Relaxed structures: R-3m AgScO2(0001) on I4/mmm BaO2(001)

10 cells of AgScO2(0001) on 6 of BaO2(001), with [1-540] along [120]; the film is strained by +0.5% and −3.3% in the plane and +0.8% along its normal. The learned potential PET-MAD placed the film on the substrate, for up to three pairs of terminations. DFT then relaxed up to 6 Å on each side of the interface, with the rest of the substrate held and the rest of the film rigid, and the same atoms of each slab alone.

The interface (30 Ag, 36 Ba, 132 O and 30 Sc atoms), relaxed in r2SCAN+rVV10:
228
Lattice="3.7904 7.5807 0 -7.5807 7.5807 0 0 0 51.2" pbc="T T F"
O -0.004 3.781 6.621
O -3.794 7.572 6.621
O -0.004 7.572 6.621
O 3.787 7.572 6.621
O -3.794 11.362 6.621
O -0.004 11.362 6.621
Ba -1.901 5.672 7.38
Ba 1.89 5.672 7.38
Ba -5.691 9.462 7.38
Ba -1.901 9.462 7.38
Ba 1.89 9.462 7.38
Ba -1.901 13.252 7.38
O -0.006 3.783 8.115
O -3.797 7.573 8.115
O -0.006 7.573 8.115
O 3.784 7.573 8.115
O -3.797 11.364 8.115
O -0.006 11.364 8.115
O -1.898 5.687 10.018
O 1.892 5.687 10.018
O -5.688 9.477 10.018
O -1.898 9.477 10.018
O 1.892 9.477 10.018
O -1.898 13.268 10.018
Ba -0.003 3.784 10.759
Ba -3.794 7.574 10.759
Ba -0.003 7.574 10.759
Ba 3.787 7.574 10.759
Ba -3.794 11.365 10.759
Ba -0.003 11.365 10.759
O -1.895 1.895 11.496
O -5.686 5.686 11.496
O -1.895 5.686 11.496
O 1.895 5.686 11.496
O -5.686 9.476 11.496
O -1.895 9.476 11.496
O 0 0 13.413
O -3.79 3.79 13.413
O 0 3.79 13.413
O -3.79 7.581 13.413
O 0 7.581 13.413
O -3.79 11.371 13.413
Ba -1.895 1.895 14.158
Ba -5.686 5.685 14.158
Ba -1.895 5.686 14.158
Ba 1.895 5.686 14.158
Ba -5.686 9.476 14.158
Ba -1.895 9.476 14.158
O 0 0 14.903
O -3.79 3.79 14.903
O 0 3.79 14.903
O -3.79 7.581 14.903
O 0 7.581 14.903
O -3.79 11.371 14.903
O -1.895 1.895 16.82
O -5.686 5.685 16.82
O -1.895 5.686 16.82
O 1.895 5.686 16.82
O -5.686 9.476 16.82
O -1.895 9.476 16.82
Ba 0 0 17.564
Ba -3.79 3.79 17.564
Ba 0 3.79 17.564
Ba -3.79 7.581 17.564
Ba 0 7.581 17.564
Ba -3.79 11.371 17.564
O -1.895 1.895 18.309
O -5.686 5.686 18.309
O -1.895 5.686 18.309
O 1.895 5.686 18.309
O -5.686 9.476 18.309
O -1.895 9.476 18.309
O 0 0 20.226
O -3.79 3.79 20.226
O 0 3.79 20.226
O -3.79 7.581 20.226
O 0 7.581 20.226
O -3.79 11.371 20.226
Ba -1.864 1.928 20.967
Ba -5.68 5.717 20.972
Ba -1.891 5.712 20.956
Ba 1.885 5.654 20.99
Ba -5.675 9.456 21.035
Ba -1.938 9.461 20.962
O -3.768 3.793 21.691
O -0.033 3.824 21.719
O -3.762 7.554 21.714
O 0.008 7.603 21.692
O 3.743 7.578 21.704
O -3.789 11.355 21.706
O -2.058 13.158 23.626
O -5.8 9.555 23.7
O -1.741 1.895 23.806
O 1.972 5.545 23.783
O -1.67 9.724 23.773
O -1.569 5.577 23.934
Ba -3.753 4.154 24.153
Ba -0.042 7.716 24.184
Ba -7.413 7.513 24.297
Ba -3.757 11.171 24.338
Ba 0.111 3.716 24.745
O -2.054 9.212 25.113
O -1.942 13.194 25.111
O 1.708 5.989 25.184
O -5.641 9.362 25.167
O 1.574 9.747 25.2
O -1.882 5.807 25.379
Ba -3.964 7.561 26.442
Ag -1.24 10.148 26.848
Ag 2.089 8.549 26.917
Ag -4.796 12.92 26.896
Ag -2.568 4.174 27.027
Ag -0.372 6.578 27.057
O -2.295 6.032 28.513
O 3.01 7.504 28.545
O -3.025 9.005 28.519
O -0.709 11.291 28.539
O -3.774 12.073 28.532
O -1.511 2.964 28.589
O 0.76 5.262 28.588
O -5.242 6.794 28.564
O 0.028 8.274 28.571
O -6.032 9.779 28.619
Sc -0.18 1.714 29.575
Sc -4.04 5.519 29.637
Sc -1.767 7.787 29.623
Sc -2.538 10.794 29.585
Sc -5.553 11.523 29.577
Sc -3.229 13.839 29.562
Sc -0.983 4.731 29.661
Sc 1.299 6.986 29.72
Sc -4.801 8.549 29.671
Sc 0.543 10.019 29.696
O -1.993 12.544 30.64
O 0.279 3.464 30.673
O -2.757 4.224 30.668
O 2.595 5.72 30.666
O -0.497 6.494 30.676
O -3.489 7.242 30.681
O -6.556 7.986 30.671
O 1.823 8.762 30.683
O -1.251 9.534 30.659
O -4.238 10.306 30.671
Ag 0.274 3.471 32.739
Ag -2.758 4.229 32.739
Ag 2.549 5.745 32.739
Ag -0.484 6.503 32.739
Ag -3.516 7.261 32.739
Ag -6.548 8.019 32.739
Ag 1.79 8.777 32.739
Ag -1.242 9.535 32.739
Ag -4.274 10.293 32.739
Ag -2 12.568 32.739
O 0.264 3.482 34.811
O -2.768 4.24 34.811
O 2.538 5.756 34.811
O -0.494 6.515 34.811
O -3.526 7.273 34.811
O -6.559 8.031 34.811
O 1.78 8.789 34.811
O -1.252 9.547 34.811
O -4.285 10.305 34.811
O -2.01 12.579 34.811
Sc -1.495 2.967 35.858
Sc 0.779 5.241 35.858
Sc -2.253 5.999 35.858
Sc -5.285 6.757 35.858
Sc 3.054 7.515 35.858
Sc 0.021 8.273 35.858
Sc -3.011 9.031 35.858
Sc -6.043 9.789 35.858
Sc -0.737 11.305 35.858
Sc -3.769 12.063 35.858
O -0.222 1.694 36.906
O -0.98 4.726 36.906
O -4.013 5.484 36.906
O 1.294 7 36.906
O -1.738 7.758 36.906
O -4.771 8.516 36.906
O 0.536 10.032 36.906
O -2.496 10.79 36.906
O -5.529 11.548 36.906
O -3.255 13.823 36.906
Ag -0.231 1.702 38.976
Ag -0.989 4.734 38.976
Ag -4.021 5.492 38.976
Ag 1.285 7.008 38.976
Ag -1.747 7.766 38.976
Ag -4.779 8.524 38.976
Ag 0.527 10.041 38.976
Ag -2.505 10.799 38.976
Ag -5.538 11.557 38.976
Ag -3.263 13.831 38.976
O -0.213 1.724 41.04
O -0.972 4.756 41.04
O -4.065 5.5 41.029
O 1.242 7.017 41.029
O -1.73 7.789 41.04
O -4.823 8.533 41.029
O 0.484 10.049 41.029
O -2.488 10.821 41.04
O -5.581 11.565 41.029
O -3.246 13.853 41.04
Sc -2.739 4.241 42.008
Sc 2.568 5.757 42.008
Sc -3.497 7.273 42.008
Sc 1.81 8.789 42.008
Sc -4.255 10.305 42.008
Sc 0.255 3.471 42.144
Sc -0.503 6.503 42.144
Sc -6.567 8.019 42.144
Sc -1.261 9.535 42.144
Sc -2.019 12.567 42.144
O -1.504 2.956 43.085
O -2.262 5.989 43.085
O 3.045 7.505 43.085
O -3.02 9.021 43.085
O -3.778 12.053 43.085
O 0.805 5.243 43.164
O -5.26 6.759 43.164
O 0.047 8.275 43.164
O -6.018 9.791 43.164
O -0.711 11.308 43.164
Ag -3.88 5.503 44.591
Ag 1.427 7.019 44.591
Ag -4.638 8.536 44.591
Ag 0.668 10.052 44.591
Ag -5.396 11.568 44.591

The strained slab of R-3m AgScO2(0001) alone (30 Ag, 60 O and 30 Sc atoms), relaxed in r2SCAN+rVV10:
120
Lattice="3.7904 7.5807 0 -7.5807 7.5807 0 0 0 30.72" pbc="T T F"
Ag 0.125 3.477 6.6
Ag -0.633 6.51 6.6
Ag -6.697 8.026 6.6
Ag -1.391 9.542 6.6
Ag -2.149 12.574 6.6
O 0.753 5.252 8.022
O -5.312 6.768 8.022
O -0.005 8.284 8.022
O -6.07 9.801 8.022
O -0.763 11.317 8.022
O -1.468 2.998 8.121
O -2.226 6.03 8.121
O 3.081 7.546 8.121
O -2.984 9.062 8.121
O -3.742 12.095 8.121
Sc -3.994 5.515 9.051
Sc 1.313 7.031 9.051
Sc -4.752 8.547 9.051
Sc 0.554 10.063 9.051
Sc -5.51 11.579 9.051
Sc -0.246 1.712 9.224
Sc -1.004 4.744 9.224
Sc -1.762 7.777 9.224
Sc -2.521 10.809 9.224
Sc -3.279 13.841 9.224
O 0.333 3.484 10.181
O -2.779 4.224 10.164
O 2.528 5.74 10.165
O -0.425 6.516 10.181
O -3.537 7.256 10.165
O -6.49 8.033 10.181
O 1.77 8.772 10.164
O -1.183 9.549 10.181
O -4.295 10.288 10.165
O -1.941 12.581 10.181
Ag 0.277 3.481 12.244
Ag -2.755 4.239 12.244
Ag 2.551 5.756 12.244
Ag -0.481 6.514 12.244
Ag -3.513 7.272 12.244
Ag -6.545 8.03 12.244
Ag 1.793 8.788 12.244
Ag -1.239 9.546 12.244
Ag -4.271 10.304 12.244
Ag -1.997 12.578 12.244
O 0.267 3.493 14.315
O -2.765 4.251 14.315
O 2.541 5.767 14.315
O -0.491 6.525 14.315
O -3.524 7.284 14.315
O -6.556 8.042 14.315
O 1.783 8.8 14.315
O -1.249 9.558 14.315
O -4.282 10.316 14.315
O -2.007 12.59 14.315
Sc -1.492 2.977 15.362
Sc 0.782 5.252 15.362
Sc -2.25 6.01 15.362
Sc -5.282 6.768 15.362
Sc 3.056 7.526 15.362
Sc 0.024 8.284 15.362
Sc -3.008 9.042 15.362
Sc -6.04 9.8 15.362
Sc -0.734 11.316 15.362
Sc -3.766 12.074 15.362
O -0.219 1.704 16.41
O -0.977 4.737 16.41
O -4.01 5.495 16.41
O 1.297 7.011 16.41
O -1.735 7.769 16.41
O -4.768 8.527 16.41
O 0.539 10.043 16.41
O -2.494 10.801 16.41
O -5.526 11.559 16.41
O -3.252 13.833 16.41
Ag -0.228 1.713 18.48
Ag -0.986 4.745 18.48
Ag -4.019 5.503 18.48
Ag 1.288 7.019 18.48
Ag -1.744 7.777 18.48
Ag -4.777 8.535 18.48
Ag 0.53 10.051 18.48
Ag -2.502 10.809 18.48
Ag -5.535 11.568 18.48
Ag -3.26 13.842 18.48
O -0.21 1.735 20.544
O -0.969 4.767 20.544
O -4.062 5.511 20.532
O 1.245 7.027 20.532
O -1.727 7.799 20.544
O -4.82 8.543 20.532
O 0.487 10.06 20.532
O -2.485 10.832 20.544
O -5.578 11.576 20.532
O -3.243 13.864 20.544
Sc -2.736 4.252 21.512
Sc 2.571 5.768 21.512
Sc -3.494 7.284 21.512
Sc 1.812 8.8 21.512
Sc -4.252 10.316 21.512
Sc 0.258 3.481 21.648
Sc -0.5 6.514 21.648
Sc -6.564 8.03 21.648
Sc -1.258 9.546 21.648
Sc -2.016 12.578 21.648
O -1.501 2.967 22.589
O -2.259 5.999 22.589
O 3.048 7.516 22.589
O -3.017 9.032 22.589
O -3.775 12.064 22.589
O 0.808 5.254 22.668
O -5.257 6.77 22.668
O 0.05 8.286 22.668
O -6.015 9.802 22.668
O -0.708 11.319 22.668
Ag -3.877 5.514 24.095
Ag 1.429 7.03 24.095
Ag -4.635 8.546 24.095
Ag 0.671 10.062 24.095
Ag -5.393 11.579 24.095
